Relaxed crystal structures

Sc2ZrWO8 (I-4), relaxed in r2SCAN:
{"group": "I-4", "cell": {"a": 5.037, "c": 10.456}, "sites": [["Sc", "2a", 0, 0, 0], ["Sc", "2c", 0, 0.5, 0.25], ["Zr", "2b", 0, 0, 0.5], ["W", "2d", 0, 0.5, 0.75], ["O", "8g", 0.2118, 0.2837, 0.8422], ["O", "8g", 0.208, 0.7143, 0.4029]]}

Y2ZrMoO8 (I-4), relaxed in r2SCAN:
{"group": "I-4", "cell": {"a": 5.231, "c": 10.938}, "sites": [["Y", "2a", 0, 0, 0], ["Y", "2c", 0, 0.5, 0.25], ["Zr", "2b", 0, 0, 0.5], ["Mo", "2d", 0, 0.5, 0.75], ["O", "8g", 0.1822, 0.2784, 0.8388], ["O", "8g", 0.1866, 0.7278, 0.4058]]}

Cd2WMoO8 (I-4), relaxed in r2SCAN:
{"group": "I-4", "cell": {"a": 5.173, "c": 11.163}, "sites": [["Cd", "2a", 0, 0, 0], ["Cd", "2c", 0, 0.5, 0.25], ["W", "2b", 0, 0, 0.5], ["Mo", "2d", 0, 0.5, 0.75], ["O", "8g", 0.1574, 0.2447, 0.4129], ["O", "8g", 0.1581, 0.7414, 0.837]]}

Y2TiWO8 (I-4), relaxed in r2SCAN:
{"group": "I-4", "cell": {"a": 5.143, "c": 11.003}, "sites": [["Y", "2a", 0, 0, 0], ["Y", "2c", 0, 0.5, 0.25], ["Ti", "2b", 0, 0, 0.5], ["W", "2d", 0, 0.5, 0.75], ["O", "8g", 0.1629, 0.2509, 0.8349], ["O", "8g", 0.172, 0.7497, 0.4106]]}

Ca2WMoO8 (I-4), relaxed in r2SCAN:
{"group": "I-4", "cell": {"a": 5.235, "c": 11.362}, "sites": [["Ca", "2a", 0, 0, 0], ["Ca", "2c", 0, 0.5, 0.25], ["W", "2b", 0, 0, 0.5], ["Mo", "2d", 0, 0.5, 0.75], ["O", "8g", 0.1518, 0.2433, 0.4145], ["O", "8g", 0.1522, 0.7405, 0.8352]]}

Y2TiWO8 (C2), relaxed in r2SCAN:
{"group": "C2", "cell": {"a": 6.889, "b": 10.976, "c": 4.982, "beta": 130.33}, "sites": [["Y", "2a", 0, 0, 0], ["Y", "2b", 0, 0.2614, 0.5], ["Ti", "2a", 0, 0.52, 0], ["W", "2b", 0, 0.7233, 0.5], ["O", "4c", 0.1449, 0.8331, 0.4078], ["O", "4c", 0.2482, 0.1657, 0.0465], ["O", "4c", 0.1544, 0.4211, 0.9011], ["O", "4c", 0.7657, 0.598, 0.5483]]}
